Relaxed structures from a DFT study of C (Fd-3m); in uniaxial strain normal to (110)

They can include metastable forms, forms that only their symmetry keeps from distorting, and reference structures, such as a clean host or a free molecule. Many lattices were held, and may come from another functional.

The crystal (C), relaxed in r2SCAN with its uniaxial tensile strain held at 1.2% and no other strain:
{"group": "Imma", "cell": {"a": 2.516, "b": 2.546, "c": 3.558}, "sites": [["C", "4e", 0, 0.25, 0.8751]]}

The crystal (C), relaxed in r2SCAN with its uniaxial tensile strain held at 3% and no other strain:
{"group": "Imma", "cell": {"a": 2.516, "b": 2.592, "c": 3.558}, "sites": [["C", "4e", 0, 0.25, 0.8752]]}

The crystal (C), relaxed in r2SCAN with its uniaxial tensile strain held at 6% and no other strain:
{"group": "Imma", "cell": {"a": 2.516, "b": 2.667, "c": 3.558}, "sites": [["C", "4e", 0, 0.25, 0.8752]]}

The crystal (C), relaxed in r2SCAN with its uniaxial tensile strain held at 9% and no other strain:
{"group": "Imma", "cell": {"a": 2.516, "b": 2.743, "c": 3.558}, "sites": [["C", "4e", 0, 0.25, 0.8748]]}

The crystal (C), relaxed in r2SCAN with its uniaxial tensile strain held at 12% and no other strain:
{"group": "Imma", "cell": {"a": 2.516, "b": 2.818, "c": 3.558}, "sites": [["C", "4e", 0, 0.25, 0.8741]]}

The crystal (C), relaxed in r2SCAN with its uniaxial tensile strain held at 15% and no other strain:
{"group": "Imma", "cell": {"a": 2.516, "b": 2.894, "c": 3.558}, "sites": [["C", "4e", 0, 0.25, 0.8729]]}

The crystal (C), relaxed in r2SCAN with its uniaxial tensile strain held at 18% and no other strain:
{"group": "Imma", "cell": {"a": 2.516, "b": 2.969, "c": 3.558}, "sites": [["C", "4e", 0, 0.25, 0.8716]]}

The crystal (C), relaxed in r2SCAN with its uniaxial tensile strain held at 21% and no other strain:
{"group": "Imma", "cell": {"a": 2.516, "b": 3.045, "c": 3.558}, "sites": [["C", "4e", 0, 0.25, 0.8702]]}

The crystal (C), relaxed in r2SCAN with its uniaxial tensile strain held at 27% and no other strain:
{"group": "Imma", "cell": {"a": 2.516, "b": 3.196, "c": 3.558}, "sites": [["C", "4e", 0, 0.25, 0.8666]]}

The crystal (C), relaxed in r2SCAN with its uniaxial tensile strain held at 30% and no other strain:
{"group": "Imma", "cell": {"a": 2.516, "b": 3.271, "c": 3.558}, "sites": [["C", "4e", 0, 0.25, 0.8642]]}

The crystal (C), relaxed in r2SCAN with its uniaxial tensile strain held at 24% and no other strain:
{"group": "Imma", "cell": {"a": 2.516, "b": 3.12, "c": 3.558}, "sites": [["C", "4e", 0, 0.25, 0.8685]]}

The crystal (C), relaxed in PBEsol with its uniaxial tensile strain held at 1.2% and no other strain:
{"group": "Imma", "cell": {"a": 2.513, "b": 2.543, "c": 3.554}, "sites": [["C", "4e", 0, 0.25, 0.8752]]}

The crystal (C), relaxed in PBEsol with its uniaxial tensile strain held at 3% and no other strain:
{"group": "Imma", "cell": {"a": 2.513, "b": 2.589, "c": 3.554}, "sites": [["C", "4e", 0, 0.25, 0.8754]]}

The crystal (C), relaxed in PBEsol with its uniaxial tensile strain held at 6% and no other strain:
{"group": "Imma", "cell": {"a": 2.513, "b": 2.664, "c": 3.554}, "sites": [["C", "4e", 0, 0.25, 0.8755]]}

The crystal (C), relaxed in PBEsol with its uniaxial tensile strain held at 9% and no other strain:
{"group": "Imma", "cell": {"a": 2.513, "b": 2.74, "c": 3.554}, "sites": [["C", "4e", 0, 0.25, 0.8753]]}

The crystal (C), relaxed in PBEsol with its uniaxial tensile strain held at 12% and no other strain:
{"group": "Imma", "cell": {"a": 2.513, "b": 2.815, "c": 3.554}, "sites": [["C", "4e", 0, 0.25, 0.8747]]}

The crystal (C), relaxed in PBEsol with its uniaxial tensile strain held at 15% and no other strain:
{"group": "Imma", "cell": {"a": 2.513, "b": 2.89, "c": 3.554}, "sites": [["C", "4e", 0, 0.25, 0.8736]]}

The crystal (C), relaxed in PBEsol with its uniaxial tensile strain held at 18% and no other strain:
{"group": "Imma", "cell": {"a": 2.513, "b": 2.966, "c": 3.554}, "sites": [["C", "4e", 0, 0.25, 0.8724]]}

The crystal (C), relaxed in PBEsol with its uniaxial tensile strain held at 21% and no other strain:
{"group": "Imma", "cell": {"a": 2.513, "b": 3.041, "c": 3.554}, "sites": [["C", "4e", 0, 0.25, 0.8711]]}

The crystal (C), relaxed in PBEsol with its uniaxial tensile strain held at 27% and no other strain:
{"group": "Imma", "cell": {"a": 2.513, "b": 3.192, "c": 3.554}, "sites": [["C", "4e", 0, 0.25, 0.8677]]}

The crystal (C), relaxed in PBEsol with its uniaxial tensile strain held at 30% and no other strain:
{"group": "Imma", "cell": {"a": 2.513, "b": 3.267, "c": 3.554}, "sites": [["C", "4e", 0, 0.25, 0.8654]]}

The crystal (C), relaxed in PBEsol with its uniaxial tensile strain held at 24% and no other strain:
{"group": "Imma", "cell": {"a": 2.513, "b": 3.117, "c": 3.554}, "sites": [["C", "4e", 0, 0.25, 0.8696]]}

The crystal (C), relaxed in RPBE with its uniaxial tensile strain held at 1.2% and no other strain:
{"group": "Imma", "cell": {"a": 2.537, "b": 2.568, "c": 3.588}, "sites": [["C", "4e", 0, 0.25, 0.8751]]}

The crystal (C), relaxed in RPBE with its uniaxial tensile strain held at 3% and no other strain:
{"group": "Imma", "cell": {"a": 2.537, "b": 2.613, "c": 3.588}, "sites": [["C", "4e", 0, 0.25, 0.8752]]}

The crystal (C), relaxed in RPBE with its uniaxial tensile strain held at 6% and no other strain:
{"group": "Imma", "cell": {"a": 2.537, "b": 2.689, "c": 3.588}, "sites": [["C", "4e", 0, 0.25, 0.8752]]}

The crystal (C), relaxed in RPBE with its uniaxial tensile strain held at 9% and no other strain:
{"group": "Imma", "cell": {"a": 2.537, "b": 2.766, "c": 3.588}, "sites": [["C", "4e", 0, 0.25, 0.8748]]}

The crystal (C), relaxed in RPBE with its uniaxial tensile strain held at 12% and no other strain:
{"group": "Imma", "cell": {"a": 2.537, "b": 2.842, "c": 3.588}, "sites": [["C", "4e", 0, 0.25, 0.8741]]}

The crystal (C), relaxed in RPBE with its uniaxial tensile strain held at 15% and no other strain:
{"group": "Imma", "cell": {"a": 2.537, "b": 2.918, "c": 3.588}, "sites": [["C", "4e", 0, 0.25, 0.8728]]}

The crystal (C), relaxed in RPBE with its uniaxial tensile strain held at 18% and no other strain:
{"group": "Imma", "cell": {"a": 2.537, "b": 2.994, "c": 3.588}, "sites": [["C", "4e", 0, 0.25, 0.8715]]}

The crystal (C), relaxed in RPBE with its uniaxial tensile strain held at 21% and no other strain:
{"group": "Imma", "cell": {"a": 2.537, "b": 3.07, "c": 3.588}, "sites": [["C", "4e", 0, 0.25, 0.87]]}

The crystal (C), relaxed in RPBE with its uniaxial tensile strain held at 27% and no other strain:
{"group": "Imma", "cell": {"a": 2.537, "b": 3.222, "c": 3.588}, "sites": [["C", "4e", 0, 0.25, 0.8663]]}

The crystal (C), relaxed in RPBE with its uniaxial tensile strain held at 30% and no other strain:
{"group": "Imma", "cell": {"a": 2.537, "b": 3.298, "c": 3.588}, "sites": [["C", "4e", 0, 0.25, 0.8637]]}

The crystal (C), relaxed in RPBE with its uniaxial tensile strain held at 24% and no other strain:
{"group": "Imma", "cell": {"a": 2.537, "b": 3.146, "c": 3.588}, "sites": [["C", "4e", 0, 0.25, 0.8683]]}
